Relaxed structures from a DFT study of these cases:
- tetrakis(ethylmethylamido)hafnium adsorbed on a full inhibitor layer of butylphosphonic acid (bound by BuPO3H2 → PC4H10O3* + ½ H2; 5.7 per nm²) on bare Ru(0001)
- the reaction [C4H10O3P]H* + Hf(NEtMe)4 → [C4H10O3P]Hf(NEtMe)3* + HNEtMe (Hf(NEtMe)4 = tetrakis(ethylmethylamido)hafnium) at a full inhibitor layer of butylphosphonic acid (bound by BuPO3H2 → PC4H10O3* + ½ H2; 5.7 per nm²) on bare Ru(0001)
- the reaction Hf(NEtMe)4 → Hf(NEtMe)3* + NEtMe* (Hf(NEtMe)4 = tetrakis(ethylmethylamido)hafnium) at a full inhibitor layer of butylphosphonic acid (bound by BuPO3H2 → PC4H10O3* + ½ H2; 5.7 per nm²) on bare Ru(0001)
- the reaction Hf(NEtMe)4 → C12H31HfN4* + H* (by C-H scission; Hf(NEtMe)4 = tetrakis(ethylmethylamido)hafnium) at a full inhibitor layer of butylphosphonic acid (bound by BuPO3H2 → PC4H10O3* + ½ H2; 5.7 per nm²) on bare Ru(0001)
- tetrakis(ethylmethylamido)hafnium adsorbed on a full inhibitor layer of butylphosphonic acid (bound by BuPO3H2 → PC4H10O3* + ½ H2; 5.7 per nm²), less one molecule per cell, on bare Ru(0001)
- the reaction [C4H10O3P]H* + Hf(NEtMe)4 → [C4H10O3P]Hf(NEtMe)3* + HNEtMe (Hf(NEtMe)4 = tetrakis(ethylmethylamido)hafnium) at a full inhibitor layer of butylphosphonic acid (bound by BuPO3H2 → PC4H10O3* + ½ H2; 5.7 per nm²), less one molecule per cell, on bare Ru(0001)
- the reaction Hf(NEtMe)4 → C12H31HfN4* + H* (by C-H scission; Hf(NEtMe)4 = tetrakis(ethylmethylamido)hafnium) at a full inhibitor layer of butylphosphonic acid (bound by BuPO3H2 → PC4H10O3* + ½ H2; 5.7 per nm²), less one molecule per cell, on bare Ru(0001)
- the reaction Hf(NEtMe)4 → Hf(NEtMe)3* + NEtMe* (Hf(NEtMe)4 = tetrakis(ethylmethylamido)hafnium) at a full inhibitor layer of butylphosphonic acid (bound by BuPO3H2 → PC4H10O3* + ½ H2; 5.7 per nm²), less one molecule per cell, on bare Ru(0001)

They can include metastable forms and reference structures, such as a clean host or a free molecule. Learned potentials proposed many of the starting structures, and made any amorphous part.

A slab (C48H122HfN4O27P9Ru100), relaxed in r2SCAN+rVV10 with the first 50 atoms held:
311
Lattice="13.485 0 0 -6.7425 11.6784 0 0 0 35" pbc="T T F"
Ru 0 1.557 6
Ru 2.697 1.557 6
Ru 5.394 1.557 6
Ru 8.091 1.557 6
Ru 10.788 1.557 6
Ru -1.349 3.893 6
Ru 1.348 3.893 6
Ru 4.045 3.893 6
Ru 6.742 3.893 6
Ru 9.439 3.893 6
Ru -2.697 6.229 6
Ru 0 6.229 6
Ru 2.697 6.229 6
Ru 5.394 6.229 6
Ru 8.091 6.229 6
Ru -4.046 8.564 6
Ru -1.349 8.564 6
Ru 1.348 8.564 6
Ru 4.045 8.564 6
Ru 6.742 8.564 6
Ru -5.394 10.9 6
Ru -2.697 10.9 6
Ru 0 10.9 6
Ru 2.697 10.9 6
Ru 5.394 10.9 6
Ru 1.348 0.779 8.126
Ru 4.045 0.779 8.126
Ru 6.742 0.779 8.126
Ru 9.439 0.779 8.126
Ru 12.136 0.779 8.126
Ru 0 3.114 8.126
Ru 2.697 3.114 8.126
Ru 5.394 3.114 8.126
Ru 8.091 3.114 8.126
Ru 10.788 3.114 8.126
Ru -1.349 5.45 8.126
Ru 1.348 5.45 8.126
Ru 4.045 5.45 8.126
Ru 6.742 5.45 8.126
Ru 9.439 5.45 8.126
Ru -2.697 7.786 8.126
Ru 0 7.786 8.126
Ru 2.697 7.786 8.126
Ru 5.394 7.786 8.126
Ru 8.091 7.786 8.126
Ru -4.046 10.121 8.126
Ru -1.349 10.121 8.126
Ru 1.348 10.121 8.126
Ru 4.045 10.121 8.126
Ru 6.742 10.121 8.126
Ru 2.7 1.559 10.246
Ru 5.398 1.554 10.24
Ru 10.786 1.554 10.241
Ru 4.041 3.9 10.249
Ru 0.002 1.564 10.254
Ru 8.09 1.561 10.256
Ru -1.348 3.89 10.265
Ru 1.343 3.901 10.262
Ru 6.753 3.893 10.254
Ru 9.428 3.892 10.268
Ru -2.7 6.225 10.264
Ru 0.002 6.226 10.267
Ru 2.689 6.233 10.269
Ru 5.394 6.23 10.25
Ru 8.091 6.233 10.257
Ru -4.049 8.56 10.257
Ru -1.345 8.564 10.257
Ru 1.351 8.56 10.267
Ru 4.044 8.563 10.26
Ru 6.743 8.568 10.26
Ru -5.395 10.896 10.26
Ru -2.689 10.893 10.254
Ru 0.007 10.895 10.258
Ru 2.705 10.887 10.257
Ru 5.396 10.895 10.261
Ru 1.361 0.786 12.282
Ru 4.059 0.782 12.262
Ru 6.73 0.768 12.279
Ru 9.433 0.75 12.265
Ru 12.127 0.796 12.266
Ru 0 3.111 12.31
Ru 2.693 3.113 12.272
Ru 5.387 3.112 12.255
Ru 8.076 3.088 12.329
Ru 10.773 3.096 12.28
Ru -1.36 5.446 12.3
Ru 6.739 5.445 12.28
Ru 1.35 5.464 12.317
Ru 4.048 5.47 12.295
Ru 9.426 5.457 12.298
Ru -2.691 7.785 12.28
Ru -0.002 7.776 12.29
Ru 2.717 7.805 12.322
Ru 5.398 7.783 12.256
Ru 8.075 7.794 12.303
Ru -4.037 10.12 12.281
Ru -1.316 10.126 12.298
Ru 1.372 10.107 12.282
Ru 4.064 10.095 12.321
Ru 6.747 10.124 12.316
O 9.294 0.599 14.318
O 12.049 0.794 14.309
O 4.046 0.786 14.357
O 2.645 3.122 14.393
O 10.691 3.096 14.356
O 5.211 3.222 14.436
O 6.659 5.274 14.367
O 9.467 5.4 14.428
O -0.146 7.708 14.379
O 8.145 7.921 14.399
O -3.934 10.19 14.436
O 1.518 0.615 14.53
O 6.763 0.7 14.539
O 7.992 2.83 14.529
O 0.098 3.248 14.487
O 1.395 5.372 14.47
O 4.129 5.501 14.543
O -2.6 8.02 14.495
O -1.14 10.089 14.504
O 4.289 10.064 14.478
H 4.264 2.923 14.576
H -0.823 4.458 14.649
O 3.01 7.744 14.589
H -3.305 8.726 14.605
O 6.725 10.426 14.571
H -5.941 11.455 14.594
O -1.522 5.216 14.652
H 3.428 6.828 14.724
H -0.182 11.423 14.748
P 8.168 1.39 14.946
P 1.433 3.899 14.911
P 10.562 4.482 14.938
P 5.336 11.085 14.909
P -3.827 11.637 14.909
P 5.381 4.744 14.954
P -1.171 8.641 14.966
H 5.52 8.48 15.099
O 1.538 9.603 15.549
H 8.205 5.771 15.622
H 1.205 6.528 15.657
P 7.486 7.724 15.708
O 5.904 7.77 15.66
P 2.272 8.363 15.865
H 12.187 1.789 16.399
O 7.856 6.345 16.36
O 1.456 7.123 16.422
C 8.438 1.112 16.705
C 1.546 3.849 16.71
H 9.229 3.948 16.706
C 10.279 4.262 16.696
C 5.532 4.419 16.717
H 7.732 9.863 16.661
C 5.222 11.364 16.701
C -3.684 11.638 16.708
H 8.302 0.025 16.797
H 4.994 0.851 16.798
H 9.514 1.284 16.807
H 6.577 4.11 16.808
C -1.321 8.464 16.757
H 3.69 2.003 16.937
H 4.946 3.507 16.866
H -2.399 8.396 16.938
H -4.371 8.821 16.95
H 4.235 9.215 16.874
H 4.153 11.292 16.927
H 1.708 2.801 16.982
H 10.852 3.391 17.021
H 2.45 4.406 16.977
H -0.928 7.463 16.958
C 8.022 8.861 16.974
H -3.324 10.648 16.998
H 2.059 0.067 17.136
H -0.537 3.778 17.142
H 0.102 5.403 17.077
H 0.093 1.067 17.158
C 12.481 1.055 17.155
H -3.394 6.352 17.205
C 3.445 8.553 17.205
H 5.713 10.548 17.239
C 4.014 1.009 17.258
C 0.318 4.393 17.429
H 3.899 7.58 17.38
H 6.624 1.873 17.626
C -3.008 5.432 17.648
H 0.349 9.564 17.568
H -1.152 10.452 17.595
H 5.741 6.327 17.719
C -0.72 9.457 17.745
C 7.699 1.852 17.813
C 5.18 5.399 17.824
H -1.942 5.592 17.827
H 4.117 5.655 17.775
H 8.024 2.895 17.85
H 2.456 10.106 18.336
C 7.52 8.538 18.379
H 6.426 8.592 18.405
H 10.85 1.359 18.503
C 11.94 1.452 18.528
C 2.815 9.082 18.493
H 7.781 7.506 18.638
H -1.343 2.512 18.705
C 4.096 0.947 18.781
H 8.686 5.144 18.783
H 1.939 8.483 18.765
C 0.436 4.419 18.951
C 9.767 5.175 18.971
H 1.962 1.176 19.102
H 5.015 1.433 19.119
H 1.444 6.335 19.059
H -5.632 10.52 19.145
H -2.566 11.577 19.088
H 7.493 0.209 19.164
H 9.051 0.985 19.242
C 7.977 1.188 19.162
H 6.544 4.424 19.151
C 5.498 4.748 19.168
H 2.528 4.957 19.2
C -0.991 8.964 19.167
H 2.878 2.666 19.284
H 0.588 3.402 19.331
H 4.906 3.829 19.266
H 10.042 4.18 19.343
H -0.57 7.954 19.265
H -2.073 8.84 19.3
H 4.716 9.597 19.313
H -0.524 4.752 19.359
H -4.283 9.432 19.376
C -5.378 9.49 19.416
C 2.903 1.59 19.472
C 1.539 5.328 19.475
H 5.661 11.253 19.52
C 3.822 9.057 19.635
C 12.484 0.647 19.7
H -3.681 7.221 19.668
H 4.141 8.025 19.8
H 0.052 0.872 19.882
C -3.403 6.225 20.02
H -2.334 6.25 20.248
H 0.638 9.972 20.179
H 5.886 6.537 20.33
C -0.441 9.848 20.276
H -0.891 10.842 20.26
C 7.543 1.99 20.381
H 6.48 2.238 20.354
H 8.096 2.932 20.449
C 5.269 5.635 20.38
H 4.225 5.946 20.459
H 11.94 0.864 20.621
H 2.927 1.438 20.553
H 1.509 5.397 20.566
H 11.496 3.362 20.751
C 7.627 9.19 20.828
H 2.987 10.689 20.799
H 6.539 9.277 20.9
C 3.31 9.653 20.938
H 9.553 6.043 20.957
H 7.898 8.172 21.121
H 7.728 1.431 21.302
H 5.526 5.107 21.301
H 2.457 9.088 21.324
H -0.636 9.413 21.258
H -1.166 4.669 21.605
H -5.419 9.874 21.557
C -1.537 3.648 21.711
H 4.086 9.648 21.708
H -2.592 8.16 21.797
H 10.074 1.878 21.925
H -0.669 2.986 21.863
H -0.382 6.97 22.032
H 8.198 4.841 22.268
H 7.26 6.262 22.731
N 10.992 3.551 22.795
C 10.469 2.203 22.903
C -2.77 7.964 22.865
H -3.843 7.811 22.998
H 11.288 1.501 23.141
C 7.685 5.321 23.108
C -0.602 6.994 23.117
N -2.025 6.811 23.337
H 6.84 4.67 23.386
H -2.487 8.878 23.412
H 0.01 4.943 23.546
H -0.302 8.001 23.453
H 1.315 6.121 23.579
H 8.506 2.687 23.685
C 0.264 5.968 23.831
C 9.373 2.078 23.947
H 9.045 1.041 24.038
Hf -2.901 5.106 24.067
N 8.593 5.512 24.221
H 6.7 7.548 24.55
H 9.722 2.397 24.935
H 0.154 6.05 24.913
H 8.26 8.09 25.18
C 7.921 5.967 25.427
C 7.424 7.41 25.355
H -1.431 2.804 25.531
H 7.071 5.302 25.651
N -2.148 4.711 25.919
H 8.613 5.869 26.27
H 6.938 7.697 26.289
C -1.458 3.515 26.363
H -2.44 6.734 26.407
H -0.406 3.756 26.596
C -2.066 5.809 26.862
H -1.024 6.001 27.167
H 10.348 2.599 27.376
C 11.393 2.842 27.578
H 11.921 1.92 27.826
H -2.65 5.64 27.776
H 11.425 3.488 28.456

A slab (C48H122HfN4O27P9Ru100), relaxed in r2SCAN+rVV10 with the first 50 atoms held:
311
Lattice="13.485 0 0 -6.7425 11.6784 0 0 0 35" pbc="T T F"
Ru 0 1.557 6
Ru 2.697 1.557 6
Ru 5.394 1.557 6
Ru 8.091 1.557 6
Ru 10.788 1.557 6
Ru -1.349 3.893 6
Ru 1.348 3.893 6
Ru 4.045 3.893 6
Ru 6.742 3.893 6
Ru 9.439 3.893 6
Ru -2.697 6.229 6
Ru 0 6.229 6
Ru 2.697 6.229 6
Ru 5.394 6.229 6
Ru 8.091 6.229 6
Ru -4.046 8.564 6
Ru -1.349 8.564 6
Ru 1.348 8.564 6
Ru 4.045 8.564 6
Ru 6.742 8.564 6
Ru -5.394 10.9 6
Ru -2.697 10.9 6
Ru 0 10.9 6
Ru 2.697 10.9 6
Ru 5.394 10.9 6
Ru 1.348 0.779 8.126
Ru 4.045 0.779 8.126
Ru 6.742 0.779 8.126
Ru 9.439 0.779 8.126
Ru 12.136 0.779 8.126
Ru 0 3.114 8.126
Ru 2.697 3.114 8.126
Ru 5.394 3.114 8.126
Ru 8.091 3.114 8.126
Ru 10.788 3.114 8.126
Ru -1.349 5.45 8.126
Ru 1.348 5.45 8.126
Ru 4.045 5.45 8.126
Ru 6.742 5.45 8.126
Ru 9.439 5.45 8.126
Ru -2.697 7.786 8.126
Ru 0 7.786 8.126
Ru 2.697 7.786 8.126
Ru 5.394 7.786 8.126
Ru 8.091 7.786 8.126
Ru -4.046 10.121 8.126
Ru -1.349 10.121 8.126
Ru 1.348 10.121 8.126
Ru 4.045 10.121 8.126
Ru 6.742 10.121 8.126
Ru 2.697 1.557 10.248
Ru 5.398 1.554 10.239
Ru 10.786 1.555 10.243
Ru 4.041 3.899 10.25
Ru 0.004 1.563 10.256
Ru 8.091 1.561 10.257
Ru -1.349 3.89 10.266
Ru 1.343 3.901 10.262
Ru 6.754 3.893 10.255
Ru 9.428 3.892 10.27
Ru -2.701 6.226 10.265
Ru 0.001 6.226 10.266
Ru 2.69 6.233 10.268
Ru 5.394 6.23 10.25
Ru 8.091 6.233 10.257
Ru -4.049 8.56 10.257
Ru -1.345 8.563 10.257
Ru 1.351 8.56 10.268
Ru 4.045 8.564 10.26
Ru 6.742 8.566 10.259
Ru -5.395 10.899 10.261
Ru -2.69 10.893 10.253
Ru 0.009 10.894 10.257
Ru 2.705 10.886 10.258
Ru 5.395 10.897 10.261
Ru 1.362 0.782 12.296
Ru 4.061 0.779 12.262
Ru 6.73 0.768 12.276
Ru 9.435 0.75 12.264
Ru 12.129 0.798 12.266
Ru 0.001 3.112 12.309
Ru 2.693 3.113 12.271
Ru 5.388 3.11 12.256
Ru 8.076 3.088 12.331
Ru 10.772 3.098 12.284
Ru -1.36 5.447 12.302
Ru 6.739 5.445 12.282
Ru 1.351 5.466 12.315
Ru 4.049 5.467 12.296
Ru 9.425 5.459 12.299
Ru -2.693 7.787 12.282
Ru -0.002 7.773 12.291
Ru 2.719 7.804 12.319
Ru 5.398 7.783 12.255
Ru 8.075 7.795 12.302
Ru -4.037 10.122 12.283
Ru -1.316 10.125 12.296
Ru 1.373 10.105 12.285
Ru 4.066 10.097 12.324
Ru 6.742 10.119 12.304
O 9.3 0.598 14.318
O 4.062 0.773 14.341
O 12.05 0.823 14.32
O 2.649 3.133 14.386
O 10.682 3.104 14.365
O 5.212 3.215 14.44
O 6.663 5.266 14.371
O 9.46 5.409 14.427
O -0.156 7.696 14.381
O 8.135 7.943 14.399
O -3.938 10.203 14.433
O 1.522 0.635 14.499
O 6.764 0.689 14.523
O 7.988 2.821 14.535
O 0.096 3.255 14.473
O 1.395 5.378 14.465
O -2.614 8.045 14.495
O -1.128 10.087 14.493
O 4.307 10.078 14.51
H 4.262 2.918 14.575
O 4.135 5.494 14.551
O 3.042 7.742 14.576
H -3.297 8.784 14.595
O 6.715 10.45 14.613
H -6.056 11.257 14.605
H -0.835 4.465 14.659
O -1.533 5.221 14.672
H 3.455 6.822 14.718
H -0.195 11.413 14.733
P 8.163 1.378 14.942
P 1.431 3.902 14.899
P 10.547 4.489 14.948
P 5.303 11.135 14.946
P -3.856 11.67 14.888
P 5.387 4.734 14.961
P -1.175 8.639 14.96
H 5.498 8.479 15.086
O 1.55 9.601 15.501
H 8.194 5.787 15.617
H 1.227 6.535 15.649
P 7.475 7.739 15.706
O 5.893 7.779 15.65
P 2.294 8.373 15.84
H 12.126 1.848 16.403
O 7.849 6.362 16.356
O 1.484 7.136 16.41
C 3.042 0.006 16.693
H 4.935 0.987 16.691
C 8.417 1.069 16.697
C 1.53 3.847 16.692
H 9.179 3.972 16.693
C 10.234 4.272 16.704
C 5.535 4.421 16.729
H 7.737 9.88 16.662
C 5.2 11.426 16.738
H 9.49 1.245 16.818
H 6.584 4.132 16.841
C -1.324 8.494 16.754
H 4.245 9.259 16.848
H 1.542 11.658 16.757
H 3.587 2.071 16.9
H 4.96 3.503 16.883
H -2.404 8.44 16.932
H 1.665 2.796 16.965
H 10.787 3.393 17.037
H 2.443 4.384 16.97
H -0.932 7.502 16.984
H -4.406 8.807 17.02
C 7.987 8.872 16.987
H -3.318 10.706 16.998
H 4.135 11.324 16.971
H 2.041 0.102 17.124
H -0.559 3.822 17.114
H 0.118 5.433 17.059
C 3.975 1.095 17.205
C 12.422 1.137 17.179
H 0.033 1.17 17.198
H -3.364 6.375 17.187
C 3.458 8.598 17.185
H -1.052 10.545 17.344
H 5.715 10.625 17.276
C 0.311 4.415 17.404
H 3.918 7.633 17.391
H 6.591 1.824 17.594
H 0.355 9.549 17.587
C -3.057 5.441 17.663
H 4.09 5.693 17.696
H 5.725 6.339 17.706
C -0.728 9.552 17.674
C 7.659 1.777 17.812
C 5.146 5.422 17.805
H 8.002 2.812 17.897
H -1.997 5.547 17.908
H 2.356 10.129 18.236
H 6.306 8.601 18.318
C 7.401 8.567 18.363
C 2.789 9.145 18.442
H 10.773 1.391 18.528
C 11.855 1.56 18.537
C 4.166 1.061 18.717
H -1.504 2.64 18.658
H 8.551 5.228 18.655
H 7.665 7.548 18.663
H 1.959 8.494 18.725
C 0.44 4.431 18.923
C 9.61 5.246 18.937
H 1.681 6.207 18.941
H 4.51 0.065 19.014
H 4.972 1.75 18.982
H 7.34 0.121 19.15
C 7.892 1.068 19.149
H -0.791 7.174 19.112
C -1.159 9.322 19.126
H -5.862 10.57 19.096
H 8.95 0.791 19.215
H 6.41 4.452 19.246
H 2.571 4.715 19.227
C 5.376 4.811 19.185
H -2.256 9.311 19.169
H 2.099 0.742 19.301
H 2.583 2.437 19.261
H 0.5 3.405 19.304
H 4.745 3.92 19.29
H -0.482 4.849 19.335
H 4.578 9.919 19.313
H 9.832 4.258 19.365
C 1.631 5.231 19.43
H -4.49 9.539 19.431
C 7.898 9.557 19.409
C 2.921 1.429 19.51
H -3.675 7.322 19.53
C 3.761 9.254 19.607
H -0.844 10.174 19.74
H 5.66 11.466 19.683
C 12.457 0.874 19.755
C -0.618 8.041 19.752
H 4.217 8.278 19.785
H 0.024 1.144 19.879
H 0.456 8.113 19.924
C -3.628 6.326 19.979
C 5.102 5.766 20.337
H 4.086 6.162 20.289
H 5.793 6.613 20.317
C 7.529 1.896 20.373
H 6.47 2.16 20.391
H 8.098 2.829 20.389
H -2.641 6.223 20.432
H 1.574 5.386 20.511
H 3.108 1.396 20.586
H 11.932 1.166 20.668
H -1.093 7.836 20.714
H 2.656 10.745 20.735
H 9.122 6.29 20.785
H 6.262 9.337 20.819
C 7.352 9.273 20.799
C 3.114 9.764 20.887
H -1.665 3.705 20.979
H 7.627 8.265 21.121
H 2.328 9.083 21.225
H 7.75 1.356 21.297
H 5.215 5.265 21.301
H -0.848 5.188 21.499
H -5.742 9.977 21.536
H 3.842 9.857 21.696
C -1.131 4.183 21.817
H -2.674 9.104 21.772
H -0.202 3.615 21.972
H 7.41 5.336 22.041
H 8.816 4.284 22.161
H -4.034 8.228 22.492
H 10.41 2.512 22.589
C -3.063 8.671 22.708
H -0.5 8.806 22.658
C 8.063 4.812 22.752
H -0.774 1.677 23.049
N -1.962 4.253 22.993
H 0.337 6.501 23.114
H 6.183 6.828 23.236
H 7.446 4.055 23.263
N -2.162 7.674 23.252
C 10.996 2.963 23.41
H -3.219 9.511 23.405
C -0.861 8.254 23.542
H 7.322 8.136 23.571
N 8.703 5.705 23.697
C 12.051 1.961 23.871
C 0.172 7.21 23.931
Hf -2.766 5.843 23.969
C 6.788 7.295 24.016
H 11.579 1.051 24.245
H 10.276 3.126 24.229
H 1.129 7.68 24.164
H -0.946 9.006 24.346
C 7.767 6.302 24.638
H -0.816 2.386 24.665
H -0.141 6.647 24.817
H 6.106 7.685 24.775
H 7.196 5.507 25.149
H 8.34 6.813 25.422
N -2.42 5.787 25.982
H -1.839 3.798 26.13
H -2.64 7.872 26.083
C -2.117 4.623 26.794
C -2.499 7.015 26.751
H 9.335 3.942 27.08
H -1.574 7.192 27.321
H -1.232 4.824 27.419
H -3.332 7.025 27.468
C 10.215 4.167 27.687
H 10.49 3.27 28.246
H 9.938 4.935 28.41

A slab (C44H112HfN4O24P8Ru100), relaxed in r2SCAN+rVV10 with the first 50 atoms held:
293
Lattice="13.485 0 0 -6.7425 11.6784 0 0 0 35" pbc="T T F"
Ru 0 1.557 6
Ru 2.697 1.557 6
Ru 5.394 1.557 6
Ru 8.091 1.557 6
Ru 10.788 1.557 6
Ru -1.349 3.893 6
Ru 1.348 3.893 6
Ru 4.045 3.893 6
Ru 6.742 3.893 6
Ru 9.439 3.893 6
Ru -2.697 6.229 6
Ru 0 6.229 6
Ru 2.697 6.229 6
Ru 5.394 6.229 6
Ru 8.091 6.229 6
Ru -4.046 8.564 6
Ru -1.349 8.564 6
Ru 1.348 8.564 6
Ru 4.045 8.564 6
Ru 6.742 8.564 6
Ru -5.394 10.9 6
Ru -2.697 10.9 6
Ru 0 10.9 6
Ru 2.697 10.9 6
Ru 5.394 10.9 6
Ru 1.348 0.779 8.126
Ru 4.045 0.779 8.126
Ru 6.742 0.779 8.126
Ru 9.439 0.779 8.126
Ru 12.136 0.779 8.126
Ru 0 3.114 8.126
Ru 2.697 3.114 8.126
Ru 5.394 3.114 8.126
Ru 8.091 3.114 8.126
Ru 10.788 3.114 8.126
Ru -1.349 5.45 8.126
Ru 1.348 5.45 8.126
Ru 4.045 5.45 8.126
Ru 6.742 5.45 8.126
Ru 9.439 5.45 8.126
Ru -2.697 7.786 8.126
Ru 0 7.786 8.126
Ru 2.697 7.786 8.126
Ru 5.394 7.786 8.126
Ru 8.091 7.786 8.126
Ru -4.046 10.121 8.126
Ru -1.349 10.121 8.126
Ru 1.348 10.121 8.126
Ru 4.045 10.121 8.126
Ru 6.742 10.121 8.126
Ru 5.403 1.555 10.248
Ru 10.777 1.553 10.243
Ru 0.001 6.225 10.238
Ru 0.004 1.564 10.252
Ru 2.699 1.561 10.254
Ru 8.1 1.56 10.264
Ru -1.354 3.89 10.258
Ru 1.343 3.897 10.256
Ru 4.044 3.895 10.257
Ru 6.751 3.897 10.264
Ru 9.432 3.896 10.261
Ru -2.704 6.222 10.255
Ru 2.696 6.227 10.255
Ru 5.4 6.231 10.251
Ru 8.091 6.23 10.253
Ru -4.053 8.562 10.261
Ru -1.351 8.56 10.251
Ru 1.349 8.562 10.272
Ru 4.048 8.574 10.25
Ru 6.742 8.567 10.261
Ru -5.396 10.899 10.265
Ru -2.693 10.895 10.254
Ru 0.018 10.885 10.268
Ru 2.695 10.892 10.284
Ru 5.394 10.901 10.263
Ru 1.367 0.791 12.297
Ru 4.068 0.783 12.271
Ru 6.748 0.754 12.27
Ru 9.433 0.778 12.32
Ru 12.122 0.822 12.261
Ru -0.024 3.125 12.303
Ru 2.684 3.121 12.288
Ru 5.384 3.113 12.275
Ru 8.097 3.127 12.319
Ru 10.77 3.147 12.275
Ru -1.387 5.429 12.271
Ru 9.466 5.43 12.276
Ru 1.337 5.467 12.291
Ru 4.051 5.463 12.293
Ru 6.753 5.451 12.313
Ru -0.033 7.745 12.277
Ru -2.723 7.756 12.287
Ru 2.742 7.784 12.281
Ru 5.398 7.796 12.25
Ru 8.074 7.784 12.314
Ru -4.041 10.128 12.291
Ru -1.328 10.11 12.283
Ru 4.074 10.121 12.324
Ru 6.737 10.126 12.313
Ru 1.366 10.061 12.362
O 12.004 0.943 14.317
O -0.38 7.543 14.349
O 4.127 0.774 14.404
O 0.021 3.225 14.404
O 2.577 3.198 14.435
O 1.302 5.401 14.407
O 8.086 7.928 14.428
O -1.242 10.001 14.378
O -3.958 10.231 14.444
O 1.573 0.695 14.489
O 6.779 0.736 14.468
O 9.257 0.765 14.467
O 8.011 3.003 14.457
O 5.119 3.233 14.519
O 6.63 5.268 14.481
O 3.254 7.797 14.462
O 4.268 10.202 14.507
H 4.116 3.039 14.587
O 4.099 5.515 14.578
O -2.769 7.978 14.567
H -3.439 8.721 14.631
H -6.081 11.328 14.63
H 5.844 0.932 14.729
H 3.58 6.85 14.694
O 1.496 9.555 14.661
O 6.677 10.559 14.665
P 2.902 0.011 14.903
P 8.082 1.575 14.945
P 1.285 3.928 14.877
P -1.311 8.591 14.909
P 5.323 4.743 15.03
P 5.26 11.257 14.954
H 5.578 8.552 15.1
H 1.256 6.591 15.399
P 2.231 8.521 15.445
H 7.585 5.685 15.683
P 7.499 7.753 15.773
O 5.916 7.921 15.768
O 1.488 7.3 16.092
O 7.798 6.349 16.405
H -1.041 1.962 16.542
C 2.983 0.017 16.705
C 7.981 1.601 16.737
C 1.297 3.999 16.679
H -0.137 5.626 16.737
C -1.241 8.675 16.713
H -5.585 9.855 16.689
C 5.161 11.576 16.726
H 3.249 2.154 16.797
C 5.423 4.502 16.818
H 4.086 9.05 16.824
H -1.113 10.833 16.773
H 10.848 0.095 16.936
H 0.301 0.936 16.944
H 8.693 3.628 16.889
H 2.24 4.496 16.94
C 3.011 9.197 16.921
H 2.833 10.272 16.867
H 6.934 1.802 16.996
H 4.835 3.602 17.017
H 6.467 4.217 16.992
H -0.654 7.819 17.049
H -4.254 8.742 16.955
C 8.144 8.848 17.014
H -3.215 10.805 17.026
H 8.208 0.597 17.11
H 1.354 2.977 17.063
H -2.261 8.516 17.08
H 0.393 10.037 17.081
H -4.783 11.573 17.067
C 12.727 1.107 17.163
H 9.933 2.431 17.153
H 4.67 1.24 17.255
C 3.578 1.266 17.343
H -0.764 4.107 17.323
C 0.126 4.744 17.326
C -0.678 9.974 17.291
H 5.438 10.673 17.277
C 8.882 2.661 17.367
H 5.214 6.597 17.383
C 5.012 5.608 17.793
H 3.928 5.561 17.951
H 2.839 7.587 18.346
H 1.442 8.627 18.31
C 2.534 8.633 18.258
C 7.658 8.575 18.438
C 12.55 1.427 18.646
H 7.539 7.501 18.599
H 6.667 9.023 18.578
H 1.387 5.775 18.716
C 3.162 1.366 18.806
H 11.498 1.669 18.838
C 0.473 5.17 18.75
C -0.938 10.068 18.792
H 2.068 1.426 18.85
H -0.369 2.335 18.879
C 8.665 2.781 18.871
H -0.831 6.893 18.898
H 6.083 0.536 18.982
H 9.25 4.861 19.027
H 6.81 5.6 18.955
H -2.021 10.075 18.964
H 7.6 2.962 19.064
H 3.466 3.495 19.07
C 5.738 5.456 19.127
H 3.436 0.438 19.322
H 10.562 3.719 19.302
H 0.718 4.282 19.348
H -0.569 9.16 19.283
H -4.641 10.169 19.28
H 2.881 10.495 19.272
H 0.781 11.272 19.344
H -6.231 11.644 19.342
H 8.899 1.826 19.357
C -0.629 5.965 19.435
H -3.908 8.582 19.384
C 3.086 9.429 19.431
C -0.307 11.289 19.444
H 4.851 2.498 19.537
C 3.759 2.551 19.54
C 9.498 3.897 19.482
H 5.632 4.431 19.49
H -1.564 5.402 19.467
C -4.86 9.116 19.485
H 4.179 9.337 19.451
H 5.581 11.12 19.511
C 12.986 0.307 19.581
H 5.302 7.456 19.845
C 5.23 6.421 20.186
H 4.18 6.221 20.417
H -0.36 6.226 20.461
H -0.54 11.341 20.511
H 12.985 0.635 20.623
H 3.434 2.583 20.581
H 9.358 3.973 20.563
H 10.436 0.16 20.849
C 2.499 8.98 20.762
H 1.419 9.151 20.783
H 2.667 7.913 20.921
C 8.096 8.959 20.902
H 7.169 9.522 21.042
H 5.795 6.337 21.117
H 7.88 7.91 21.118
H 6.401 2.26 21.384
H -1.641 4.082 21.42
H 10.289 1.799 21.467
H 7.265 3.773 21.597
H -4.668 9.313 21.642
H 2.939 9.517 21.604
C 10.088 0.747 21.699
H 9.005 0.62 21.779
H 4.831 4.153 21.837
H -3.296 5.895 21.799
C 6.666 3.029 22.132
C -1.697 3.927 22.508
H -1.409 2.896 22.72
C 5.389 3.688 22.651
H 11.889 0.337 22.807
H 7.967 5.43 22.848
C 10.131 5.613 22.865
C 10.796 0.312 22.972
H 6.697 0.474 22.953
N 10.461 4.209 23.026
H -0.941 4.586 22.964
H 4.73 2.963 23.132
N 7.478 2.436 23.175
H 3.814 10.933 23.18
H 8.554 7.023 23.316
H 5.635 4.46 23.385
C 8.751 5.954 23.403
H -2.599 6.234 23.378
C 6.889 1.229 23.732
Hf 9.303 2.822 24.001
N 10.457 1.134 24.116
H 5.943 1.412 24.259
H 7.571 0.768 24.459
H 8.662 5.683 24.46
H 12.22 0.684 25.202
C 11.124 0.66 25.312
H 4.106 11.298 25.542
N 8.99 3.402 25.925
H 6.946 3.05 25.982
H 10.946 4.159 26.011
H 10.857 1.273 26.174
C 7.747 3.327 26.674
C 10.069 4.04 26.655
H 9.78 5.044 27.005
H 7.487 4.325 27.065
H 8.019 1.33 27.46
H 10.39 3.466 27.535
C 7.778 2.329 27.829
H 6.808 2.288 28.329
H 8.524 2.601 28.577
